Relaxed structures from a DFT study of an adlayer of SiCl on Si-terminated hexagonal MoSi2(10-11)

They can include metastable forms and reference structures, such as a clean host or a free molecule. Learned potentials proposed many of the starting structures, and made any amorphous part.

A slab (Cl10Mo18Si52), relaxed in rev-vdW-DF2 with the first 27 atoms held:
80
Lattice="10.3614 0 0 -1.1248 10.3002 0 0 0 25" pbc="T T F"
Si 4.466 0.665 6
Si 9.451 2.389 6.018
Si 7.545 4.098 6
Si 2.169 5.822 6.018
Si 0.262 7.532 6
Si 5.248 9.255 6.018
Si 1.502 1.751 6.596
Si 4.58 5.184 6.596
Si 7.659 8.617 6.596
Si 7.383 1.099 7.139
Mo 5.476 2.832 7.148
Si 0.1 4.532 7.139
Mo 8.555 6.265 7.148
Si 3.179 7.965 7.139
Mo 1.273 9.699 7.148
Mo 9.818 0.487 7.717
Mo 2.536 3.92 7.717
Mo 5.614 7.354 7.717
Si 3.408 1.566 8.296
Mo 8.417 3.292 8.287
Si 6.487 4.999 8.296
Mo 1.134 6.726 8.287
Si -0.796 8.433 8.296
Mo 4.213 10.159 8.287
Si 0.491 2.657 8.839
Si 3.57 6.09 8.839
Si 6.649 9.524 8.839
Si 1.397 0.352 9.335
Si 7.554 7.239 9.332
Si 6.376 2.075 9.391
Si 4.467 3.783 9.39
Si 9.444 5.506 9.378
Si 2.157 8.927 9.4
Si 8.771 1.448 10.037
Si 1.467 4.891 10.025
Si 4.555 8.302 10.012
Si 4.267 0.789 10.528
Si 7.379 4.255 10.541
Mo 2.36 2.508 10.613
Mo 5.428 5.957 10.581
Si 0.11 7.617 10.57
Mo 8.49 9.408 10.57
Mo 9.802 3.584 11.123
Mo 6.703 0.222 11.165
Mo 2.551 7.023 11.226
Mo 8.371 6.454 11.545
Mo 1.119 9.848 11.626
Si 0.394 1.183 11.688
Mo 5.309 3.04 11.744
Si 3.339 4.661 11.699
Si 6.425 8.107 11.672
Si 7.651 2.445 12.187
Si 3.526 9.18 12.186
Si 0.298 5.772 12.308
Si 1.327 3.569 12.811
Si 6.459 5.236 12.778
Si 9.417 8.514 12.767
Si 7.416 10.233 12.927
Si 3.176 1.465 12.955
Si 4.335 6.619 13.123
Si 5.581 0.99 13.335
Si 9.546 2.202 13.492
Si 1.57 6.996 13.773
Si 4.568 4.298 14.026
Si 8.021 6.88 14.013
Si 1.129 9.258 14.107
Si 2.658 3.063 14.642
Si 6.882 8.761 14.768
Si 4.692 8.013 15.043
Si 3.204 9.814 15.01
Cl 6.654 1.358 15.123
Cl 9.518 2.624 15.506
Cl 2.01 5.932 15.54
Cl 8.974 5.913 15.569
Cl -0.114 9.896 15.65
Cl 5.617 4.251 15.854
Cl 2.248 2.753 16.617
Cl 7.396 9.358 16.69
Cl 4.277 0.099 17.007
Cl 4.742 7.201 16.957

A slab (Cl10Mo18Si52), relaxed in rev-vdW-DF2 with the first 27 atoms held:
80
Lattice="10.3614 0 0 -1.1248 10.3002 0 0 0 25" pbc="T T F"
Si 4.466 0.665 6
Si 9.451 2.389 6.018
Si 7.545 4.098 6
Si 2.169 5.822 6.018
Si 0.262 7.532 6
Si 5.248 9.255 6.018
Si 1.502 1.751 6.596
Si 4.58 5.184 6.596
Si 7.659 8.617 6.596
Si 7.383 1.099 7.139
Mo 5.476 2.832 7.148
Si 0.1 4.532 7.139
Mo 8.555 6.265 7.148
Si 3.179 7.965 7.139
Mo 1.273 9.699 7.148
Mo 9.818 0.487 7.717
Mo 2.536 3.92 7.717
Mo 5.614 7.354 7.717
Si 3.408 1.566 8.296
Mo 8.417 3.292 8.287
Si 6.487 4.999 8.296
Mo 1.134 6.726 8.287
Si -0.796 8.433 8.296
Mo 4.213 10.159 8.287
Si 0.491 2.657 8.839
Si 3.57 6.09 8.839
Si 6.649 9.524 8.839
Si 1.397 0.357 9.328
Si 6.374 2.061 9.396
Si 4.473 3.774 9.394
Si 9.449 5.528 9.42
Si 7.552 7.226 9.383
Si 2.17 8.943 9.383
Si 8.771 1.462 10.049
Si 1.474 4.867 9.99
Si 4.578 8.294 10.001
Si 4.276 0.782 10.532
Mo 8.489 9.421 10.535
Mo 2.366 2.516 10.605
Si 7.385 4.249 10.556
Mo 5.456 5.935 10.595
Si 0.13 7.628 10.553
Mo 9.803 3.593 11.124
Mo 2.562 7.023 11.068
Mo 6.721 0.176 11.198
Mo 1.119 9.863 11.601
Si 0.4 1.203 11.676
Mo 5.288 2.993 11.737
Si 3.34 4.697 11.702
Mo 8.403 6.487 11.679
Si 6.442 8.082 11.714
Si 3.494 9.09 12.143
Si 7.635 2.438 12.196
Si 0.521 5.854 12.35
Si -0.925 8.606 12.664
Si 1.319 3.614 12.804
Si 6.479 5.157 12.822
Si 3.193 1.485 12.934
Si 4.387 6.612 13.04
Si 7.456 10.233 12.955
Si 5.576 0.913 13.365
Si 9.542 2.237 13.473
Si 4.573 4.252 14.013
Si 1.096 9.121 14.048
Si 8.476 6.774 14.436
Si 0.447 6.863 14.505
Si 2.625 3.055 14.618
Si 7.162 8.686 14.84
Si 3.269 9.582 14.9
Si 4.915 7.904 14.978
Cl 6.719 1.233 15.118
Cl 9.475 2.812 15.445
Cl -0.066 10.22 15.439
Cl 5.405 3.94 15.914
Cl 1.517 6.117 16.119
Cl 8.039 5.668 16.176
Cl 2.214 2.813 16.601
Cl 7.475 9.43 16.761
Cl 4.78 7.032 16.854
Cl 3.093 10.241 16.864

A slab (Cl10Mo18Si52), relaxed in rev-vdW-DF2 with the first 27 atoms held:
80
Lattice="10.3614 0 0 -1.1248 10.3002 0 0 0 25" pbc="T T F"
Si 4.466 0.665 6
Si 9.451 2.389 6.018
Si 7.545 4.098 6
Si 2.169 5.822 6.018
Si 0.262 7.532 6
Si 5.248 9.255 6.018
Si 1.502 1.751 6.596
Si 4.58 5.184 6.596
Si 7.659 8.617 6.596
Si 7.383 1.099 7.139
Mo 5.476 2.832 7.148
Si 0.1 4.532 7.139
Mo 8.555 6.265 7.148
Si 3.179 7.965 7.139
Mo 1.273 9.699 7.148
Mo 9.818 0.487 7.717
Mo 2.536 3.92 7.717
Mo 5.614 7.354 7.717
Si 3.408 1.566 8.296
Mo 8.417 3.292 8.287
Si 6.487 4.999 8.296
Mo 1.134 6.726 8.287
Si -0.796 8.433 8.296
Mo 4.213 10.159 8.287
Si 0.491 2.657 8.839
Si 3.57 6.09 8.839
Si 6.649 9.524 8.839
Si 7.546 7.244 9.325
Si 1.367 0.362 9.373
Si 6.375 2.076 9.393
Si 4.461 3.785 9.384
Si 9.444 5.527 9.388
Si 2.145 8.932 9.408
Si 8.792 1.451 10.037
Si 1.48 4.885 10.004
Si 4.574 8.294 10.017
Si 4.248 0.801 10.516
Si 7.369 4.226 10.527
Mo 8.495 9.389 10.546
Mo 2.361 2.5 10.588
Mo 5.445 5.962 10.594
Si 0.098 7.64 10.576
Mo 9.829 3.615 11.127
Mo 6.682 0.205 11.177
Mo 2.562 7.039 11.236
Mo 8.377 6.463 11.578
Mo 5.289 3.001 11.707
Si 3.307 4.644 11.699
Si 6.497 8.147 11.687
Mo 1.06 9.856 11.679
Si 0.278 1.196 11.835
Si 3.489 9.217 12.112
Si 7.677 2.432 12.219
Si 0.323 5.804 12.287
Si 8.655 0.189 12.805
Si 1.337 3.557 12.786
Si 6.416 5.063 12.756
Si 3.181 1.482 12.924
Si 9.302 8.469 12.864
Si 4.452 6.575 13.054
Si 5.626 1.072 13.385
Si 9.126 3.445 13.696
Si 1.637 6.915 13.79
Si 8.426 5.595 13.92
Si 4.496 4.275 14.039
Si 1.407 9.172 14.115
Si 2.625 3.005 14.634
Si 7.576 8.978 14.573
Si 5.353 8.056 14.751
Si 3.604 9.694 14.865
Cl 6.809 1.536 15.09
Cl 9.783 2.469 15.39
Cl 2.081 5.916 15.592
Cl 8.542 6.36 15.846
Cl 0.321 9.696 15.808
Cl 5.489 4.221 15.893
Cl 7.706 9.679 16.524
Cl 2.367 2.64 16.63
Cl 5.226 7.274 16.672
Cl 3.488 10.228 16.87

A slab (Cl11Mo18Si53), relaxed in rev-vdW-DF2 with the first 27 atoms held:
82
Lattice="10.3614 0 0 -1.1248 10.3002 0 0 0 25" pbc="T T F"
Si 4.466 0.665 6
Si 9.451 2.389 6.018
Si 7.545 4.098 6
Si 2.169 5.822 6.018
Si 0.262 7.532 6
Si 5.248 9.255 6.018
Si 1.502 1.751 6.596
Si 4.58 5.184 6.596
Si 7.659 8.617 6.596
Si 7.383 1.099 7.139
Mo 5.476 2.832 7.148
Si 0.1 4.532 7.139
Mo 8.555 6.265 7.148
Si 3.179 7.965 7.139
Mo 1.273 9.699 7.148
Mo 9.818 0.487 7.717
Mo 2.536 3.92 7.717
Mo 5.614 7.354 7.717
Si 3.408 1.566 8.296
Mo 8.417 3.292 8.287
Si 6.487 4.999 8.296
Mo 1.134 6.726 8.287
Si -0.796 8.433 8.296
Mo 4.213 10.159 8.287
Si 0.491 2.657 8.839
Si 3.57 6.09 8.839
Si 6.649 9.524 8.839
Si 1.393 0.351 9.349
Si 7.551 7.235 9.343
Si 6.374 2.059 9.398
Si 4.474 3.772 9.389
Si 9.455 5.536 9.398
Si 2.166 8.94 9.396
Si 8.781 1.453 10.043
Si 1.476 4.86 9.971
Si 4.579 8.294 10.004
Si 4.266 0.781 10.534
Si 7.394 4.259 10.527
Mo 8.509 9.412 10.525
Mo 2.362 2.497 10.61
Mo 5.461 5.951 10.594
Si 0.131 7.632 10.574
Mo 9.817 3.617 11.088
Mo 2.568 7.031 11.093
Mo 6.721 0.177 11.223
Mo 8.427 6.482 11.608
Si 0.364 1.184 11.697
Mo 5.268 3.003 11.738
Si 3.295 4.689 11.67
Si 6.48 8.085 11.701
Mo 1.117 9.859 11.677
Si 3.507 9.104 12.135
Si 7.636 2.442 12.174
Si 0.471 5.855 12.349
Si -0.93 8.582 12.735
Si 1.34 3.625 12.795
Si 6.311 5.062 12.758
Si 7.513 10.294 12.896
Si 3.197 1.504 12.953
Si 4.397 6.663 13.082
Si 5.627 0.985 13.401
Si 9.547 2.32 13.44
Si 8.041 5.868 14.012
Si 4.405 4.34 14.098
Si 1.395 9.079 14.125
Si 0.711 6.88 14.469
Si 2.578 3.01 14.666
Si 3.519 9.68 14.94
Si 5.169 8.005 14.964
Si 7.293 9.1 15.046
Cl 6.789 1.616 15.064
Cl 8.825 4.211 15.083
Cl 10.165 1.622 15.291
Si 8.931 7.455 15.432
Cl 5.425 4.269 15.928
Cl 1.85 5.974 15.963
Cl 0.368 9.548 16.013
Cl 2.378 2.741 16.688
Cl 4.575 0.076 16.897
Cl 5.009 7.233 16.89
Cl 7.232 9.944 16.962
Cl 8.881 6.873 17.423

A slab (Cl11Mo18Si53), relaxed in rev-vdW-DF2 with the first 27 atoms held:
82
Lattice="10.3614 0 0 -1.1248 10.3002 0 0 0 25" pbc="T T F"
Si 4.466 0.665 6
Si 9.451 2.389 6.018
Si 7.545 4.098 6
Si 2.169 5.822 6.018
Si 0.262 7.532 6
Si 5.248 9.255 6.018
Si 1.502 1.751 6.596
Si 4.58 5.184 6.596
Si 7.659 8.617 6.596
Si 7.383 1.099 7.139
Mo 5.476 2.832 7.148
Si 0.1 4.532 7.139
Mo 8.555 6.265 7.148
Si 3.179 7.965 7.139
Mo 1.273 9.699 7.148
Mo 9.818 0.487 7.717
Mo 2.536 3.92 7.717
Mo 5.614 7.354 7.717
Si 3.408 1.566 8.296
Mo 8.417 3.292 8.287
Si 6.487 4.999 8.296
Mo 1.134 6.726 8.287
Si -0.796 8.433 8.296
Mo 4.213 10.159 8.287
Si 0.491 2.657 8.839
Si 3.57 6.09 8.839
Si 6.649 9.524 8.839
Si 1.395 0.35 9.342
Si 7.544 7.243 9.317
Si 6.374 2.066 9.399
Si 4.471 3.783 9.389
Si 9.449 5.525 9.374
Si 2.157 8.927 9.404
Si 8.776 1.443 10.046
Si 1.472 4.887 10.004
Si 4.568 8.301 10.021
Si 4.264 0.791 10.531
Si 7.374 4.242 10.525
Mo 8.499 9.401 10.549
Mo 2.356 2.5 10.607
Mo 5.445 5.963 10.595
Si 0.104 7.635 10.58
Mo 9.809 3.609 11.061
Mo 6.705 0.202 11.218
Mo 2.56 7.027 11.219
Mo 8.388 6.446 11.545
Si 0.355 1.168 11.699
Mo 5.294 3.03 11.737
Si 3.317 4.654 11.682
Si 6.472 8.109 11.694
Mo 1.104 9.852 11.654
Si 7.673 2.444 12.197
Si 3.516 9.185 12.162
Si 0.3 5.8 12.306
Si 1.308 3.605 12.801
Si 6.391 5.143 12.77
Si 9.379 8.461 12.845
Si 3.162 1.516 12.934
Si 7.442 10.278 12.937
Si 4.372 6.656 13.133
Si 5.607 1.063 13.39
Si 9.603 2.273 13.462
Si 1.631 6.958 13.77
Si 8.252 6.003 13.969
Si 4.486 4.359 14.084
Si 1.345 9.215 14.095
Si 2.617 3.069 14.647
Si 4.925 8.114 15.009
Si 3.378 9.883 14.973
Cl 6.742 1.72 15.07
Cl 8.932 4.356 15.097
Si 6.99 9.275 15.141
Si 8.784 7.832 15.3
Cl 10.056 1.599 15.379
Cl 1.958 5.94 15.585
Cl 5.457 4.382 15.946
Cl 0.217 9.296 15.993
Cl 2.297 2.815 16.656
Cl 4.434 0.243 16.947
Cl 4.785 7.325 16.93
Cl 6.957 10.041 17.096
Cl 8.89 6.986 17.221

A slab (Cl12Mo18Si54), relaxed in rev-vdW-DF2 with the first 27 atoms held:
84
Lattice="10.3614 0 0 -1.1248 10.3002 0 0 0 25" pbc="T T F"
Si 4.466 0.665 6
Si 9.451 2.389 6.018
Si 7.545 4.098 6
Si 2.169 5.822 6.018
Si 0.262 7.532 6
Si 5.248 9.255 6.018
Si 1.502 1.751 6.596
Si 4.58 5.184 6.596
Si 7.659 8.617 6.596
Si 7.383 1.099 7.139
Mo 5.476 2.832 7.148
Si 0.1 4.532 7.139
Mo 8.555 6.265 7.148
Si 3.179 7.965 7.139
Mo 1.273 9.699 7.148
Mo 9.818 0.487 7.717
Mo 2.536 3.92 7.717
Mo 5.614 7.354 7.717
Si 3.408 1.566 8.296
Mo 8.417 3.292 8.287
Si 6.487 4.999 8.296
Mo 1.134 6.726 8.287
Si -0.796 8.433 8.296
Mo 4.213 10.159 8.287
Si 0.491 2.657 8.839
Si 3.57 6.09 8.839
Si 6.649 9.524 8.839
Si 1.397 0.345 9.35
Si 7.547 7.229 9.338
Si 6.368 2.091 9.385
Si 4.476 3.784 9.365
Si 9.44 5.532 9.405
Si 2.159 8.931 9.405
Si 8.766 1.47 10.037
Si 1.477 4.861 9.983
Si 4.556 8.301 10.056
Si 4.269 0.745 10.529
Mo 5.464 5.955 10.489
Mo 8.515 9.417 10.538
Mo 2.373 2.482 10.614
Si 7.371 4.273 10.585
Si 0.133 7.626 10.558
Mo 9.808 3.634 11.117
Mo 6.737 0.202 11.152
Mo 2.562 7.035 11.162
Mo 8.407 6.505 11.62
Si 0.362 1.179 11.697
Mo 5.275 3.071 11.704
Si 3.321 4.715 11.667
Si 6.468 8.114 11.652
Mo 1.086 9.832 11.713
Si 7.572 2.437 12.209
Si 3.476 9.138 12.31
Si 0.448 5.896 12.377
Si 8.648 0.036 12.788
Si 1.335 3.617 12.75
Si 5.976 5.401 12.8
Si -0.869 8.511 12.751
Si 3.25 1.6 12.926
Si 5.529 0.928 13.201
Si 9.508 2.316 13.387
Si 3.858 6.637 13.495
Si 7.903 5.806 13.982
Si 4.306 4.18 14.073
Si 1.565 9.913 14.217
Si 2.398 2.983 14.69
Si 0.557 6.406 14.677
Si 5.277 8.109 14.87
Si 7.386 9.183 14.901
Cl 6.293 1.281 15.109
Cl 8.018 4.038 15.072
Cl 10.019 1.815 15.312
Si 8.893 7.418 15.348
Si 2.585 7.101 15.558
Si 3.381 9.292 15.587
Cl 0.523 4.712 15.949
Cl 0.256 9.664 15.92
Cl 5.12 4.146 15.995
Cl 2.517 2.343 16.645
Cl 5.744 7.095 16.656
Cl 7.31 10.027 16.824
Cl 9.002 7.093 17.406
Cl 2.717 6.349 17.485
Cl 3.394 9.985 17.535

A slab (Cl12Mo18Si54), relaxed in rev-vdW-DF2 with the first 27 atoms held:
84
Lattice="10.3614 0 0 -1.1248 10.3002 0 0 0 25" pbc="T T F"
Si 4.466 0.665 6
Si 9.451 2.389 6.018
Si 7.545 4.098 6
Si 2.169 5.822 6.018
Si 0.262 7.532 6
Si 5.248 9.255 6.018
Si 1.502 1.751 6.596
Si 4.58 5.184 6.596
Si 7.659 8.617 6.596
Si 7.383 1.099 7.139
Mo 5.476 2.832 7.148
Si 0.1 4.532 7.139
Mo 8.555 6.265 7.148
Si 3.179 7.965 7.139
Mo 1.273 9.699 7.148
Mo 9.818 0.487 7.717
Mo 2.536 3.92 7.717
Mo 5.614 7.354 7.717
Si 3.408 1.566 8.296
Mo 8.417 3.292 8.287
Si 6.487 4.999 8.296
Mo 1.134 6.726 8.287
Si -0.796 8.433 8.296
Mo 4.213 10.159 8.287
Si 0.491 2.657 8.839
Si 3.57 6.09 8.839
Si 6.649 9.524 8.839
Si 1.389 0.337 9.362
Si 6.371 2.063 9.395
Si 4.481 3.771 9.373
Si 9.438 5.544 9.416
Si 7.544 7.232 9.408
Si 2.185 8.94 9.378
Si 8.779 1.456 10.043
Si 1.462 4.859 9.981
Si 4.6 8.297 10.012
Si 4.292 0.764 10.518
Si 7.4 4.272 10.51
Mo 2.358 2.491 10.603
Mo 5.455 5.934 10.582
Si 0.081 7.647 10.57
Mo 8.52 9.42 10.572
Mo 2.52 7.05 11.007
Mo 9.796 3.601 11.085
Mo 6.726 0.174 11.235
Si 0.399 1.19 11.677
Mo 5.293 2.994 11.665
Si 3.331 4.73 11.661
Mo 8.388 6.479 11.686
Mo 1.155 9.837 11.734
Si 6.397 8.055 11.848
Si 7.653 2.482 12.16
Si 3.546 9.032 12.217
Si 0.5 5.941 12.343
Si 1.31 3.671 12.747
Si 3.302 1.664 12.822
Si 6.398 5.019 12.759
Si -0.905 8.573 12.799
Si 4.281 6.717 12.914
Si 8.591 0.024 12.95
Si 5.676 0.95 13.42
Si 9.588 2.301 13.391
Si 4.36 4.5 14.003
Si 1.33 10.09 14.156
Si 7.572 6.16 14.518
Si 1.106 6.882 14.458
Si 2.575 3.083 14.598
Cl 6.542 2.11 14.987
Si 3.41 9.949 15.119
Si 9.201 7.825 15.169
Si 7.272 9.327 15.172
Si 3.375 7.624 15.317
Cl 9.778 2.454 15.408
Si 5.806 7.475 15.534
Cl 0.997 5.212 15.749
Cl 0.039 10.168 15.796
Cl 7.937 4.748 15.999
Cl 4.783 4.843 16.073
Cl 2.484 2.583 16.589
Cl 8.4 0.131 16.931
Cl 4.85 0.332 17.046
Cl 2.756 7.416 17.317
Cl 9.484 7.546 17.25
Cl 6.11 7.346 17.595

A slab (Cl12Mo18Si54), relaxed in rev-vdW-DF2 with the first 27 atoms held:
84
Lattice="10.3614 0 0 -1.1248 10.3002 0 0 0 25" pbc="T T F"
Si 4.466 0.665 6
Si 9.451 2.389 6.018
Si 7.545 4.098 6
Si 2.169 5.822 6.018
Si 0.262 7.532 6
Si 5.248 9.255 6.018
Si 1.502 1.751 6.596
Si 4.58 5.184 6.596
Si 7.659 8.617 6.596
Si 7.383 1.099 7.139
Mo 5.476 2.832 7.148
Si 0.1 4.532 7.139
Mo 8.555 6.265 7.148
Si 3.179 7.965 7.139
Mo 1.273 9.699 7.148
Mo 9.818 0.487 7.717
Mo 2.536 3.92 7.717
Mo 5.614 7.354 7.717
Si 3.408 1.566 8.296
Mo 8.417 3.292 8.287
Si 6.487 4.999 8.296
Mo 1.134 6.726 8.287
Si -0.796 8.433 8.296
Mo 4.213 10.159 8.287
Si 0.491 2.657 8.839
Si 3.57 6.09 8.839
Si 6.649 9.524 8.839
Si 1.39 0.352 9.344
Si 6.378 2.061 9.392
Si 4.475 3.776 9.373
Si 9.437 5.535 9.396
Si 7.534 7.241 9.382
Si 2.171 8.933 9.393
Si 1.455 4.89 10.013
Si 4.586 8.3 10.018
Si 8.79 1.442 10.054
Si 4.297 0.788 10.52
Si 7.393 4.24 10.477
Mo 2.362 2.523 10.624
Mo 5.443 5.934 10.57
Si 0.068 7.637 10.562
Mo 8.5 9.4 10.58
Mo 9.801 3.607 11.088
Mo 2.5 7.054 11.11
Mo 6.741 0.2 11.227
Mo 5.31 2.982 11.645
Mo 8.342 6.46 11.648
Mo 1.134 9.866 11.633
Si 0.391 1.175 11.716
Si 3.36 4.719 11.666
Si 6.393 8.078 11.857
Si 7.699 2.474 12.183
Si 3.547 9.143 12.178
Si 0.318 5.825 12.319
Si 6.518 4.957 12.732
Si 1.297 3.608 12.837
Si -0.886 8.54 12.84
Si 3.273 1.565 12.881
Si 4.41 6.83 12.867
Si 7.388 10.272 13.085
Si 5.703 1.016 13.425
Si 9.64 2.254 13.482
Si 1.667 7.1 13.692
Si 4.443 4.548 13.8
Si 1.537 9.377 14.046
Si 8.015 6.332 14.249
Si 2.735 3.132 14.619
Cl 6.575 2.188 15.01
Si 3.58 9.846 15.032
Cl 9.385 5.021 15.155
Si 8.995 8.364 15.22
Cl 2.396 6.131 15.427
Cl 1.408 0.098 15.451
Cl 9.621 2.16 15.553
Si 7.09 9.626 15.655
Si 6.368 6.32 15.975
Si 5.102 8.311 15.965
Cl 5.217 4.661 16.54
Cl 2.217 3.093 16.604
Cl 4.415 0.669 16.786
Cl -0.16 7.714 16.793
Cl 8.32 0.234 17.539
Cl 7.409 6.548 17.755
Cl 4.45 8.166 17.946
